Relaxed point defects in GeAs4Se8 (F-43m)

Each is one defect in a periodic cell, named by the atoms that it adds and removes. Nearby atoms may have rearranged, and its site needn't be the most stable one. Unless it was free, the lattice is the bulk crystal's, which may come from another functional.

One Se vacancy (As16Ge4Se31, charge +2), relaxed in r2SCAN+rVV10:
51
Lattice="0 10.9749 0 -10.9749 0 0 0 0 10.9749" pbc="T T T"
As -6.732 1.263 1.274
As -9.708 4.238 1.275
Se -1.33 4.173 1.328
As -1.299 6.707 1.306
Se -6.797 9.64 1.327
As -4.263 9.671 1.308
Se -4.309 1.345 1.363
Se -6.827 4.142 1.352
Se -9.625 6.661 1.363
Se -4.122 6.848 1.403
Se -1.337 9.633 1.401
Se -6.869 1.358 4.11
Se -9.612 4.101 4.11
Se -1.385 6.859 4.143
Se -4.112 9.584 4.144
As -9.724 1.247 4.203
Se -1.333 1.319 4.171
Se -4.158 4.193 4.173
As -6.714 4.256 4.221
Se -6.775 6.811 4.175
Se -9.651 9.638 4.172
As -4.236 6.733 4.256
As -1.258 9.711 4.339
Ge -5.467 0.029 5.471
Ge -10.942 5.503 5.47
Se -9.59 1.38 6.609
As -1.281 1.327 6.687
As -4.227 4.259 6.737
As -6.712 6.743 6.739
As -9.641 9.69 6.689
Se -6.794 4.177 6.804
Se -1.336 4.153 6.849
Se -4.157 6.813 6.797
Se -6.817 9.634 6.849
Se -1.31 9.659 6.804
Se -4.091 1.365 6.899
Se -9.606 6.878 6.898
Se -6.762 1.33 9.629
Se -1.341 1.444 9.647
Se -4.104 4.103 9.612
Se -9.639 4.209 9.63
Se -6.866 6.864 9.614
Se -9.529 9.629 9.647
As -4.266 1.318 9.695
As -1.227 4.346 9.71
As -9.652 6.704 9.694
Se -1.306 6.799 9.664
As -6.625 9.741 9.71
Se -4.173 9.664 9.665
Ge -0.473 10.498 10.475
Ge -5.476 5.491 10.953

One Se vacancy (As16Ge4Se31, charge -2), loosely relaxed in r2SCAN+rVV10:
51
Lattice="0 10.9749 0 -10.9749 0 0 0 0 10.9749" pbc="T T T"
As -6.699 1.164 1.215
As -9.811 4.272 1.217
Se -4.167 1.284 1.265
Se -9.624 1.352 1.341
Se -6.772 4.201 1.329
Se -1.354 4.197 1.314
Se -9.69 6.805 1.265
As -1.299 6.765 1.264
Se -6.779 9.62 1.315
Se -1.352 9.623 1.327
As -4.21 9.674 1.262
Se -4.082 6.894 1.871
As -6.69 4.285 3.827
Se -6.797 1.298 4.141
Se -9.678 4.176 4.144
Se -1.335 6.929 4.143
Se -4.046 9.639 4.139
Se -1.239 1.365 4.177
Se -4.214 4.252 4.221
Se -6.725 6.762 4.218
Se -9.608 9.737 4.176
As -1.196 9.776 4.206
As -9.658 1.321 4.28
As -4.145 6.833 4.345
Ge -0.004 5.559 5.558
Ge -5.415 10.971 5.555
As -1.244 1.288 6.762
Se -9.613 1.362 6.789
Se -7.03 3.944 6.79
As -4.675 4.422 6.753
As -6.556 6.299 6.752
As -9.682 9.732 6.76
Se -1.261 9.712 6.8
Se -4.001 1.365 6.855
Se -1.481 4.261 6.856
Se -9.61 6.973 6.856
Se -6.715 9.496 6.853
Se -6.732 1.252 9.645
Se -1.36 1.353 9.566
Se -4.149 3.829 9.612
Se -9.725 4.242 9.649
As -1.401 4.325 9.629
Se -7.143 6.825 9.613
Se -9.619 9.615 9.566
As -6.65 9.577 9.632
As -4.206 1.262 9.668
As -9.709 6.768 9.669
Se -1.605 6.783 9.71
Se -4.19 9.369 9.708
Ge -10.958 0.015 10.919
Ge -5.283 5.69 10.917

One Se vacancy (As16Ge4Se31, charge +1, atomic moments summing to 0.7 μB), loosely relaxed in r2SCAN+rVV10:
51
Lattice="0 10.9749 0 -10.9749 0 0 0 0 10.9749" pbc="T T T"
As -6.646 1.226 1.251
Se -1.318 4.187 1.322
As -9.745 4.324 1.251
As -1.311 6.853 1.288
Se -1.349 9.622 1.3
Se -6.783 9.653 1.322
As -4.117 9.66 1.288
Se -4.201 1.325 1.352
Se -6.808 4.163 1.364
Se -9.645 6.769 1.352
Se -4.111 6.858 1.407
Se -6.84 1.352 4.144
Se -9.618 4.13 4.143
Se -1.297 1.318 4.18
Se -4.16 4.198 4.187
As -6.715 4.255 4.227
Se -6.772 6.811 4.188
Se -1.384 6.894 4.154
Se -4.075 9.586 4.154
Se -9.652 9.674 4.179
As -9.733 1.237 4.289
As -4.224 6.746 4.264
As -1.195 9.776 4.26
Ge -5.455 0.007 5.477
Ge -10.963 5.514 5.477
Se -9.598 1.372 6.719
As -1.28 1.311 6.836
Se -6.79 4.181 6.818
As -4.22 4.256 6.759
As -6.715 6.751 6.759
Se -4.155 6.816 6.809
As -9.659 9.69 6.835
Se -4.08 1.363 6.915
Se -1.335 4.166 6.882
Se -9.608 6.89 6.915
Se -6.803 9.635 6.881
Se -1.314 9.656 6.874
Se -1.327 1.378 9.599
Se -4.096 4.105 9.619
Se -6.864 6.873 9.62
Se -9.591 9.643 9.599
Se -6.735 1.312 9.657
As -4.142 1.288 9.679
Se -9.658 4.235 9.656
As -9.681 6.827 9.679
Se -1.333 6.842 9.667
Se -4.127 9.637 9.667
As -1.211 4.308 9.758
As -6.661 9.758 9.758
Ge -1.015 9.954 9.83
Ge -5.477 5.492 10.957

One Se vacancy (As16Ge4Se31, charge -1, atomic moments summing to 0.6 μB), loosely relaxed in r2SCAN+rVV10:
51
Lattice="0 10.9749 0 -10.9749 0 0 0 0 10.9749" pbc="T T T"
Ge -5.454 5.521 0.067
As -6.755 1.19 1.242
As -9.786 4.219 1.242
Se -4.186 1.328 1.297
Se -1.347 4.207 1.306
Se -9.647 6.789 1.298
As -1.214 6.775 1.292
Se -6.766 9.628 1.305
Se -1.329 9.646 1.321
As -4.199 9.76 1.291
Se -9.618 1.357 1.36
Se -6.867 4.108 1.406
Se -4.146 6.829 1.66
Se -6.832 1.279 4.127
Se -9.695 4.143 4.127
As -6.861 4.113 4.091
Se -1.396 6.907 4.101
Se -4.068 9.579 4.1
Se -1.252 1.362 4.158
Se -4.293 4.163 4.225
Se -6.811 6.681 4.225
As -4.307 6.668 4.229
Se -9.613 9.723 4.158
As -1.214 9.761 4.187
As -9.684 1.291 4.259
Ge -0.01 5.606 5.522
Ge -5.368 10.964 5.521
As -1.24 1.308 6.736
As -9.665 9.734 6.735
Se -9.611 1.363 6.77
Se -6.995 3.98 6.821
Se -1.456 4.288 6.836
As -4.587 4.452 6.757
As -6.524 6.388 6.757
Se -6.687 9.518 6.835
Se -1.255 9.719 6.789
Se -4.013 1.378 6.861
Se -9.596 6.961 6.862
Se -6.771 1.275 9.637
Se -1.383 1.39 9.58
Se -4.168 4.06 9.636
Se -9.699 4.203 9.637
As -1.3 4.312 9.636
Se -6.915 6.806 9.637
Se -9.585 9.591 9.58
As -6.663 9.674 9.635
As -4.215 1.263 9.698
As -9.712 6.759 9.699
Se -1.348 6.839 9.656
Se -4.136 9.627 9.656
Ge -10.948 0.027 10.903

One As vacancy (As15Ge4Se32, charge -3), loosely relaxed in r2SCAN+rVV10:
51
Lattice="0 10.9749 0 -10.9749 0 0 0 0 10.9749" pbc="T T T"
Ge -5.549 5.426 0.015
As -6.745 1.343 1.325
Se -4.181 1.337 1.325
As -9.627 4.23 1.327
As -1.235 6.697 1.329
Se -9.636 6.793 1.324
As -4.276 9.739 1.328
Se -9.607 1.364 1.396
Se -1.299 4.163 1.355
Se -4.175 6.799 1.393
Se -1.335 9.64 1.365
Se -6.81 9.675 1.355
Se -6.85 4.124 1.493
Se -6.877 1.529 4.098
Se -9.438 4.094 4.092
Se -4.166 4.15 4.148
Se -6.823 6.808 4.149
Se -1.298 6.832 4.111
Se -4.136 9.675 4.113
As -9.639 1.322 4.23
Se -1.295 1.331 4.174
As -4.403 6.572 4.177
Se -9.643 9.675 4.174
As -1.241 9.738 4.266
Ge -5.562 0.07 5.409
Ge -10.897 5.406 5.401
As -4.405 4.17 6.572
As -6.801 6.57 6.572
As -1.241 1.33 6.698
Se -4.231 6.74 6.727
As -9.652 9.728 6.7
Se -9.637 1.334 6.778
Se -4.168 1.362 6.845
Se -1.272 4.108 6.832
Se -9.612 6.803 6.843
Se -6.861 9.698 6.839
Se -1.304 9.669 6.797
Se -6.836 4.14 6.875
Se -1.374 1.363 9.633
Se -9.611 9.599 9.631
As -4.282 1.314 9.731
Se -6.789 1.35 9.67
Se -4.104 4.089 9.681
Se -9.623 4.183 9.668
As -1.219 4.261 9.75
As -9.664 6.691 9.729
Se -1.288 6.781 9.678
Se -6.884 6.868 9.68
Se -4.191 9.687 9.68
As -6.71 9.752 9.747
Ge -10.966 0.007 10.962

One As vacancy (As15Ge4Se32, charge -2, atomic moments summing to 0.7 μB), loosely relaxed in r2SCAN+rVV10:
51
Lattice="0 10.9749 0 -10.9749 0 0 0 0 10.9749" pbc="T T T"
Ge -5.556 5.419 0.03
As -6.751 1.343 1.325
Se -4.176 1.352 1.317
As -9.626 4.222 1.327
As -1.217 6.717 1.325
Se -9.622 6.796 1.314
As -4.256 9.757 1.323
Se -9.603 1.368 1.401
Se -1.287 4.173 1.36
Se -4.174 6.799 1.416
Se -1.329 9.645 1.37
Se -6.802 9.684 1.361
Se -6.838 4.136 1.538
Se -6.879 1.509 4.092
Se -9.457 4.092 4.088
Se -1.335 6.843 4.125
Se -4.124 9.638 4.128
As -9.642 1.323 4.226
Se -1.287 1.34 4.176
Se -4.169 4.146 4.15
As -4.423 6.552 4.172
Se -6.827 6.809 4.15
Se -9.632 9.684 4.177
As -1.221 9.754 4.266
Ge -5.576 0.043 5.398
Ge -10.926 5.393 5.391
As -4.445 4.143 6.568
As -6.832 6.534 6.569
As -1.223 1.323 6.705
Se -4.234 6.738 6.682
As -9.657 9.746 6.707
Se -9.632 1.339 6.791
Se -4.175 1.389 6.804
Se -6.872 4.106 6.845
Se -1.32 4.114 6.828
Se -9.587 6.796 6.802
Se -6.855 9.65 6.835
Se -1.3 9.672 6.804
Se -1.372 1.37 9.633
Se -9.602 9.601 9.632
As -4.276 1.322 9.739
Se -6.79 1.354 9.673
Se -4.095 4.11 9.686
Se -9.62 4.184 9.673
As -9.653 6.697 9.736
Se -1.266 6.787 9.679
Se -6.863 6.879 9.685
Se -4.183 9.706 9.679
As -1.21 4.259 9.767
As -6.711 9.763 9.766
Ge -10.961 0.011 10.959

One Ge vacancy (As16Ge3Se32, charge -4), relaxed in r2SCAN+rVV10:
51
Lattice="0 10.9749 0 -10.9749 0 0 0 0 10.9749" pbc="T T T"
As -6.954 1.211 1.226
As -9.765 4.027 1.226
As -1.213 6.971 1.212
As -4.014 9.761 1.211
Se -3.999 1.274 1.272
Se -1.289 3.976 1.286
Se -9.699 6.97 1.273
Se -6.991 9.684 1.286
Se -9.563 1.407 1.378
Se -6.824 4.152 1.362
Se -4.139 6.837 1.386
Se -1.367 9.602 1.363
As -9.766 1.208 4.048
Se -1.274 1.274 3.993
Se -9.698 9.698 4
As -1.212 9.761 4.013
Se -1.385 6.837 4.135
Se -4.138 9.59 4.133
Se -6.858 1.383 4.164
Se -9.593 4.117 4.162
As -6.756 4.218 4.212
Se -4.179 4.188 4.177
As -4.229 6.746 4.226
Se -6.787 6.795 4.177
Ge -5.471 0.007 5.469
Ge -10.968 5.502 5.469
Se -6.804 4.171 6.8
As -4.22 4.218 6.757
Se -1.362 4.153 6.822
As -6.757 6.754 6.757
Se -4.179 6.796 6.785
Se -6.822 9.613 6.821
Se -9.697 1.277 6.921
Se -4.17 1.383 6.86
Se -9.592 6.805 6.859
As -1.224 1.214 6.956
Se -1.289 9.685 6.99
As -9.76 9.751 6.952
Se -1.38 1.406 9.562
Se -4.168 4.115 9.59
Se -6.859 6.806 9.589
Se -9.566 9.593 9.565
Se -6.92 1.275 9.697
Se -9.699 4.057 9.697
Se -1.275 6.971 9.696
Se -4.006 9.698 9.696
As -4.058 1.207 9.762
As -1.225 4.024 9.759
As -9.766 6.917 9.76
As -6.953 9.749 9.757
Ge -5.471 5.503 10.967

One Ge vacancy (As16Ge3Se32, charge -3, atomic moments summing to 0.7 μB), loosely relaxed in r2SCAN+rVV10:
51
Lattice="0 10.9749 0 -10.9749 0 0 0 0 10.9749" pbc="T T T"
Ge -5.478 5.496 0.001
As -6.948 1.204 1.228
As -9.772 4.03 1.229
As -1.221 6.972 1.222
As -4.011 9.755 1.221
Se -4.005 1.284 1.278
Se -1.295 3.993 1.291
Se -9.689 6.965 1.278
Se -6.974 9.679 1.292
Se -9.575 1.394 1.377
Se -6.828 4.148 1.369
Se -4.139 6.838 1.394
Se -1.376 9.592 1.374
As -9.781 1.194 4.042
Se -1.28 1.287 4.001
Se -9.685 9.693 4.007
As -1.219 9.756 4.01
Se -1.392 6.839 4.132
Se -4.135 9.583 4.131
Se -6.867 1.377 4.157
Se -9.598 4.107 4.156
As -6.742 4.231 4.213
Se -4.165 4.181 4.161
As -4.234 6.74 4.23
Se -6.794 6.809 4.162
Ge -5.473 0.001 5.474
Ge 0.001 5.501 5.474
As -4.221 4.231 6.74
As -6.743 6.753 6.74
Se -6.809 4.166 6.806
Se -1.367 4.153 6.827
Se -4.165 6.809 6.791
Se -6.823 9.608 6.826
As -1.223 1.21 6.939
Se -9.681 1.294 6.89
Se -4.165 1.378 6.875
Se -9.597 6.809 6.875
As -9.766 9.752 6.936
Se -1.292 9.683 6.972
Se -1.38 1.4 9.57
Se -4.166 4.103 9.591
Se -6.873 6.806 9.591
Se -9.575 9.593 9.574
Se -6.89 1.291 9.679
Se -9.682 4.086 9.679
Se -1.278 6.971 9.686
Se -4.006 9.696 9.686
As -4.051 1.193 9.78
As -1.224 4.03 9.767
As -9.782 6.924 9.779
As -6.944 9.75 9.765

One interstitial Se atom (As16Ge4Se33, charge -2), loosely relaxed in r2SCAN+rVV10:
53
Lattice="0 10.9749 0 -10.9749 0 0 0 0 10.9749" pbc="T T T"
Se -7.223 3.712 0.281
As -6.836 1.278 1.077
As -9.678 4.15 1.145
Se -4.29 1.468 1.221
Se -9.433 6.655 1.267
Se -6.755 9.39 1.34
As -4.235 9.754 1.345
Se -9.662 1.285 1.367
Se -1.515 4.198 1.373
As -1.24 6.734 1.377
Se -1.337 9.631 1.38
Se -5.748 4.997 1.51
Se -3.746 7.183 1.85
Se -6.88 1.458 4.118
Se -9.503 4.088 4.141
Se -1.291 1.32 4.175
As -6.491 4.467 4.235
Se -1.262 6.853 4.194
Se -9.642 9.67 4.171
Se -4.12 9.701 4.158
As -1.215 9.755 4.234
As -9.668 1.285 4.254
Se -3.999 4.352 4.265
Se -6.608 6.945 4.259
As -4.088 6.867 4.497
Ge -5.538 0.09 5.463
Ge -10.867 5.436 5.491
As -1.256 1.268 6.739
As -9.675 9.693 6.733
Se -9.645 1.311 6.788
Se -6.756 4.197 6.786
Se -6.844 9.66 6.845
Se -1.303 9.657 6.807
Se -4.134 1.376 6.871
Se -1.294 4.118 6.872
As -4.165 4.255 6.949
Se -9.576 6.826 6.905
As -6.691 6.758 6.958
Se -4.129 6.816 7.168
Se -4.217 3.896 9.524
Se -7.021 6.674 9.549
Se -6.849 1.052 9.572
Se -1.44 1.306 9.61
Se -9.862 4.108 9.618
Se -9.637 9.5 9.615
As -4.293 1.123 9.708
Se -4.157 9.483 9.728
As -1.483 4.214 9.837
As -9.8 6.654 9.769
Se -1.447 6.787 9.755
As -6.728 9.438 9.827
Ge -4.715 6.205 10.516
Ge -0.011 10.928 10.933

One interstitial Se atom (As16Ge4Se33, charge -1, atomic moments summing to 0.7 μB), loosely relaxed in r2SCAN+rVV10:
53
Lattice="0 10.9749 0 -10.9749 0 0 0 0 10.9749" pbc="T T T"
Se -7.28 3.75 0.226
As -6.82 1.163 1.113
Se -4.274 1.451 1.243
As -9.747 4.156 1.173
Se -9.485 6.676 1.277
Se -9.645 1.285 1.371
Se -1.521 4.211 1.363
As -1.237 6.759 1.383
Se -6.766 9.497 1.353
Se -1.34 9.633 1.381
As -4.17 9.755 1.356
Se -5.77 4.897 1.488
Se -3.779 7.188 1.824
Se -6.868 1.407 4.12
Se -9.523 4.092 4.136
Se -1.287 1.319 4.18
Se -4.03 4.316 4.241
Se -1.283 6.857 4.177
Se -9.639 9.669 4.18
Se -4.101 9.667 4.173
As -1.214 9.751 4.245
As -9.676 1.27 4.267
As -6.541 4.392 4.288
Se -6.642 6.898 4.251
As -4.115 6.839 4.467
Ge -5.506 0.068 5.481
Ge -10.875 5.457 5.485
As -1.256 1.263 6.74
As -9.694 9.695 6.745
Se -9.644 1.309 6.796
Se -6.74 4.19 6.808
Se -1.305 9.655 6.816
Se -4.121 1.366 6.888
Se -1.302 4.128 6.87
As -4.136 4.265 6.916
Se -9.582 6.83 6.911
As -6.695 6.783 6.92
Se -6.828 9.629 6.864
Se -4.131 6.821 7.126
Se -4.168 3.908 9.518
Se -6.826 1.082 9.589
Se -1.434 1.334 9.616
Se -9.854 4.141 9.628
Se -6.982 6.746 9.57
Se -9.636 9.518 9.617
As -4.263 1.113 9.725
Se -1.443 6.81 9.74
Se -4.144 9.493 9.724
As -1.476 4.237 9.807
As -9.811 6.685 9.767
As -6.708 9.458 9.772
Ge -4.673 6.193 10.52
Ge -0.011 10.949 10.932

One interstitial As atom (As17Ge4Se32, charge +5), loosely relaxed in r2SCAN+rVV10:
53
Lattice="0 10.9749 0 -10.9749 0 0 0 0 10.9749" pbc="T T T"
Ge -10.89 0.002 0.126
Ge -5.489 5.571 0.128
As -2.695 2.794 0.386
As -6.898 1.155 1.199
As -9.516 4.374 1.181
As -1.112 6.956 1.172
As -4.337 9.56 1.197
Se -9.573 6.89 1.265
Se -6.86 9.606 1.297
Se -9.493 1.381 1.449
Se -6.934 4.159 1.385
Se -4.109 6.969 1.448
Se -1.329 9.534 1.385
Se -4.089 1.399 1.657
Se -1.409 4.088 1.827
Se -9.61 4.106 4.045
Se -1.38 6.85 4.042
Se -6.956 1.31 4.109
Se -4.179 9.507 4.109
Se -1.336 1.269 4.241
Se -4.217 4.154 4.242
Se -6.838 6.797 4.189
Se -9.666 9.623 4.189
As -9.665 1.192 4.313
As -6.834 4.228 4.269
As -4.294 6.799 4.314
As -1.26 9.628 4.269
Ge -10.865 5.598 5.384
Ge -5.608 10.855 5.428
As -1.193 1.111 6.671
As -4.376 4.297 6.672
As -6.809 6.762 6.694
As -9.701 9.654 6.694
Se -9.654 1.267 6.819
Se -4.231 1.257 6.833
Se -6.889 4.159 6.804
Se -1.259 4.229 6.828
Se -4.22 6.81 6.819
Se -9.553 6.91 6.845
Se -1.33 9.574 6.804
Se -6.933 9.532 6.861
As -0.935 4.557 9.236
As -4.495 0.992 9.274
Se -9.452 4.394 9.51
Se -1.093 7.015 9.506
Se -6.931 1.164 9.556
Se -6.771 6.802 9.578
Se -4.324 9.53 9.554
Se -9.659 9.693 9.578
As -9.529 6.929 9.674
As -6.896 9.57 9.677
Se -1.348 1.446 9.773
Se -4.047 4.138 9.775

One interstitial As atom (As17Ge4Se32, charge +3), relaxed in r2SCAN+rVV10:
53
Lattice="0 10.9749 0 -10.9749 0 0 0 0 10.9749" pbc="T T T"
As -7.078 1.006 1.153
As -9.45 4.42 1.214
Se -9.549 6.877 1.248
As -4.461 9.517 1.215
Se -9.481 1.376 1.336
Se -6.84 4.189 1.31
Se -1.245 4.354 1.332
As -1.13 6.771 1.269
Se -4.135 6.958 1.346
Se -6.937 9.506 1.269
Se -1.372 9.859 1.342
As -1.971 1.307 1.377
Se -4.303 1.409 1.373
Se -9.557 4.083 4.112
Se -1.35 6.855 4.119
Se -6.915 1.327 4.161
Se -4.14 4.209 4.184
As -6.716 4.259 4.242
Se -6.773 6.797 4.168
Se -9.675 9.647 4.196
Se -4.143 9.581 4.18
As -4.226 6.764 4.288
As -9.596 1.241 4.4
Se -1.339 1.322 4.369
As -1.271 9.671 4.361
Ge -10.934 5.454 5.442
Ge -5.464 0.019 5.52
As -4.198 4.26 6.743
As -6.727 6.688 6.719
As -9.736 9.644 6.705
As -1.258 1.264 6.799
Se -6.785 4.151 6.796
Se -9.583 6.835 6.845
Se -4.153 6.804 6.799
Se -6.848 9.573 6.846
Se -9.624 1.277 6.852
Se -1.317 4.12 6.864
Se -1.323 9.606 6.855
Se -4.121 1.344 6.971
Se -6.863 6.878 9.525
Se -9.557 9.531 9.497
As -6.695 9.599 9.465
Se -6.857 1.279 9.588
Se -4.104 4.141 9.617
Se -9.593 4.23 9.618
As -9.694 6.718 9.582
Se -1.257 6.851 9.617
Se -4.191 9.656 9.643
As -4.406 1.267 9.684
As -1.208 4.366 9.704
Se -1.343 1.416 9.892
Ge -5.475 5.563 10.908
Ge -10.721 10.903 10.881

One interstitial As atom (As17Ge4Se32, charge +4, atomic moments summing to 0.7 μB), loosely relaxed in r2SCAN+rVV10:
53
Lattice="0 10.9749 0 -10.9749 0 0 0 0 10.9749" pbc="T T T"
As -2.566 2.923 0.082
Ge -5.556 5.605 0.133
Ge -10.858 10.907 0.133
As -6.77 1.232 1.203
As -4.257 9.692 1.202
As -9.642 4.284 1.292
As -1.205 6.824 1.291
Se -6.813 9.651 1.309
Se -9.508 1.339 1.447
Se -4.13 1.358 1.419
Se -6.943 4.168 1.403
Se -9.641 6.822 1.363
Se -4.149 6.955 1.447
Se -1.321 9.521 1.403
Se -1.365 4.124 1.815
Se -6.942 1.324 4.088
Se -9.602 4.112 4.104
Se -1.377 6.861 4.104
Se -4.165 9.521 4.088
Se -1.331 1.272 4.195
As -6.807 4.227 4.243
Se -4.217 4.158 4.195
Se -6.824 6.807 4.17
Se -9.656 9.639 4.169
As -1.261 9.657 4.243
As -9.678 1.195 4.273
As -4.294 6.786 4.273
Ge -10.839 5.625 5.435
Ge -5.575 10.889 5.416
As -1.195 1.119 6.664
As -4.37 4.293 6.664
As -6.787 6.783 6.684
As -9.68 9.677 6.683
Se -9.654 1.282 6.8
Se -4.211 1.277 6.825
Se -6.866 4.17 6.807
Se -1.262 4.227 6.829
Se -4.207 6.809 6.801
Se -6.908 9.555 6.838
Se -1.318 9.598 6.807
Se -9.553 6.911 6.911
As -0.967 4.522 9.241
As -4.46 1.029 9.339
Se -6.883 1.235 9.58
Se -9.54 4.282 9.609
Se -6.883 6.866 9.62
Se -1.206 6.924 9.608
Se -9.597 9.58 9.62
Se -4.254 9.58 9.579
Se -1.243 1.205 9.65
Se -4.284 4.245 9.65
As -6.862 9.602 9.735
As -9.589 6.874 9.799

One interstitial As atom (As17Ge4Se32, charge +2, atomic moments summing to 0.6 μB), relaxed in r2SCAN+rVV10:
53
Lattice="0 10.9749 0 -10.9749 0 0 0 0 10.9749" pbc="T T T"
As -7.063 1.105 1.17
As -9.486 4.364 1.223
As -1.136 6.766 1.227
As -4.415 9.574 1.243
Se -6.838 4.181 1.321
Se -1.26 4.34 1.328
Se -9.567 6.869 1.262
Se -6.922 9.584 1.285
As -1.9 1.248 1.388
Se -9.492 1.392 1.363
Se -4.268 1.371 1.394
Se -4.122 6.926 1.359
Se -1.375 9.824 1.352
Se -9.57 4.096 4.121
Se -1.356 6.861 4.118
Se -9.695 9.667 4.122
Se -6.935 1.344 4.169
Se -4.14 4.209 4.178
As -6.725 4.261 4.246
Se -6.775 6.807 4.17
Se -4.169 9.594 4.184
Se -1.362 1.334 4.342
As -4.225 6.759 4.281
As -1.282 9.688 4.324
As -9.64 1.249 4.351
Ge -5.491 0.034 5.532
Ge -10.942 5.478 5.455
As -4.188 4.262 6.745
As -6.722 6.707 6.726
As -9.699 9.653 6.675
As -1.233 1.222 6.826
Se -9.638 1.285 6.844
Se -6.781 4.16 6.804
Se -4.146 6.812 6.802
Se -1.311 9.616 6.848
Se -1.314 4.12 6.857
Se -9.587 6.837 6.862
Se -6.853 9.594 6.863
Se -4.122 1.345 6.973
Se -9.497 9.43 9.422
As -6.713 9.637 9.539
Se -6.883 1.298 9.615
Se -4.112 4.132 9.622
Se -9.602 4.154 9.633
As -9.682 6.681 9.618
Se -1.256 6.847 9.62
Se -6.868 6.881 9.553
As -4.385 1.268 9.699
As -1.206 4.319 9.692
Se -4.164 9.676 9.674
Se -1.405 1.432 9.809
Ge -10.698 10.884 10.792
Ge -5.472 5.56 10.922

One interstitial Ge atom (As16Ge5Se32, charge +4), loosely relaxed in r2SCAN+rVV10:
53
Lattice="0 10.9749 0 -10.9749 0 0 0 0 10.9749" pbc="T T T"
Ge -10.926 0.014 0.124
Ge -5.476 5.537 0.125
Ge -2.706 2.783 0.312
As -6.826 1.224 1.201
As -9.612 4.29 1.197
As -1.198 6.855 1.195
As -4.266 9.634 1.198
Se -9.633 6.831 1.301
Se -6.818 9.646 1.317
Se -6.926 4.156 1.393
Se -1.332 9.538 1.392
Se -9.525 1.367 1.455
Se -4.122 6.939 1.454
Se -4.136 1.352 1.622
Se -1.369 4.121 1.762
Se -6.948 1.317 4.093
Se -9.583 4.121 4.071
Se -1.368 6.881 4.072
Se -4.171 9.514 4.093
Se -1.32 1.288 4.214
Se -4.201 4.168 4.213
Se -6.825 6.806 4.189
Se -9.657 9.639 4.189
As -9.671 1.206 4.287
As -6.826 4.245 4.25
As -4.283 6.793 4.288
As -1.243 9.636 4.251
Ge -10.841 5.622 5.4
Ge -5.607 10.856 5.409
As -4.351 4.291 6.65
As -1.198 1.138 6.65
As -6.788 6.772 6.711
As -9.69 9.677 6.712
Se -9.659 1.283 6.812
Se -4.229 1.259 6.811
Se -6.861 4.168 6.801
Se -1.252 4.236 6.805
Se -4.206 6.804 6.812
Se -1.32 9.602 6.801
Se -9.547 6.917 6.868
Se -6.92 9.544 6.854
As -0.959 4.531 9.227
As -4.49 0.997 9.264
Se -9.487 4.353 9.544
Se -1.135 6.978 9.543
Se -6.922 1.183 9.566
Se -6.793 6.803 9.615
Se -4.307 9.541 9.565
Se -9.66 9.67 9.615
As -9.557 6.904 9.741
As -6.89 9.577 9.738
Se -1.368 1.421 9.752
Se -4.069 4.12 9.752

One interstitial Ge atom (As16Ge5Se32, charge +2), loosely relaxed in r2SCAN+rVV10:
53
Lattice="0 10.9749 0 -10.9749 0 0 0 0 10.9749" pbc="T T T"
As -9.689 4.268 1.235
As -1.175 6.821 1.218
As -6.82 1.167 1.254
Se -6.697 4.173 1.301
Se -1.19 4.191 1.296
Se -4.112 6.748 1.302
Se -9.643 6.856 1.282
Se -6.866 9.63 1.321
As -4.278 9.625 1.298
Se -1.367 9.613 1.338
Se -4.181 1.184 1.353
Se -9.61 1.369 1.387
Ge -4.124 3.96 1.797
Se -9.579 4.125 4.144
Se -1.394 6.85 4.127
Se -4.153 9.538 4.147
Se -1.303 1.322 4.173
Se -6.894 1.353 4.158
Se -6.799 6.806 4.165
Se -9.667 9.678 4.172
As -1.246 9.729 4.226
As -9.732 1.234 4.253
Se -4.153 4.137 4.29
As -6.832 4.241 4.38
As -4.237 6.744 4.35
Ge -5.475 0.018 5.489
Ge -10.951 5.535 5.484
As -6.827 6.891 6.685
As -9.749 9.743 6.739
Se -9.668 1.327 6.796
As -1.244 1.258 6.752
Se -4.202 6.859 6.824
Se -1.332 9.667 6.806
Se -4.158 1.355 6.946
Se -6.886 4.206 6.878
Se -1.332 4.171 6.87
Se -9.611 6.896 6.884
Se -6.864 9.628 6.851
As -4.356 4.299 7.03
Se -4.132 4.177 9.539
Se -6.965 6.959 9.507
Se -1.41 1.377 9.609
Se -9.616 4.224 9.618
As -1.126 4.274 9.57
Se -1.291 6.851 9.621
Se -9.629 9.604 9.607
As -4.249 1.133 9.677
Se -6.816 1.32 9.67
As -9.766 6.824 9.687
Se -4.198 9.643 9.657
As -6.804 9.771 9.684
Ge -5.582 5.64 10.761
Ge -0.012 0.036 10.959

One interstitial Ge atom (As16Ge5Se32, charge +1, atomic moments summing to 0.6 μB), relaxed in r2SCAN+rVV10:
53
Lattice="0 10.9749 0 -10.9749 0 0 0 0 10.9749" pbc="T T T"
As -9.725 4.264 1.237
As -1.185 6.864 1.22
As -6.795 1.178 1.286
Se -6.743 4.2 1.314
Se -1.231 4.214 1.292
Se -9.633 6.845 1.285
Se -4.111 6.974 1.349
As -4.3 9.486 1.259
Se -6.846 9.617 1.31
Se -1.346 9.623 1.342
Se -4.187 1.298 1.408
Se -9.611 1.373 1.39
Ge -4.223 3.819 1.674
Se -9.607 4.121 4.134
Se -6.788 6.78 4.149
Se -1.396 6.859 4.126
Se -6.881 1.328 4.177
Se -1.3 1.324 4.18
Se -4.183 4.103 4.213
Se -4.14 9.514 4.161
Se -9.659 9.678 4.176
As -1.244 9.726 4.23
As -9.725 1.243 4.258
As -6.803 4.228 4.327
As -4.227 6.746 4.331
Ge -5.448 0.001 5.511
Ge -10.96 5.532 5.479
As -6.795 6.834 6.704
As -9.736 9.738 6.742
Se -9.659 1.327 6.8
As -1.243 1.266 6.757
Se -4.195 6.82 6.849
Se -1.324 9.67 6.808
Se -6.849 4.195 6.863
Se -1.345 4.168 6.862
Se -9.613 6.882 6.883
Se -6.859 9.622 6.859
Se -4.141 1.345 6.976
As -4.307 4.249 6.988
Se -4.109 4.162 9.528
Se -7.032 6.992 9.48
Se -1.397 1.378 9.618
Se -9.634 4.222 9.634
As -1.183 4.29 9.603
Se -1.337 6.854 9.628
Se -9.616 9.602 9.599
As -4.23 1.179 9.737
Se -6.788 1.355 9.705
As -9.768 6.8 9.689
Se -4.196 9.634 9.66
As -6.796 9.775 9.651
Ge -5.559 5.716 10.775
Ge -10.963 0.032 10.952
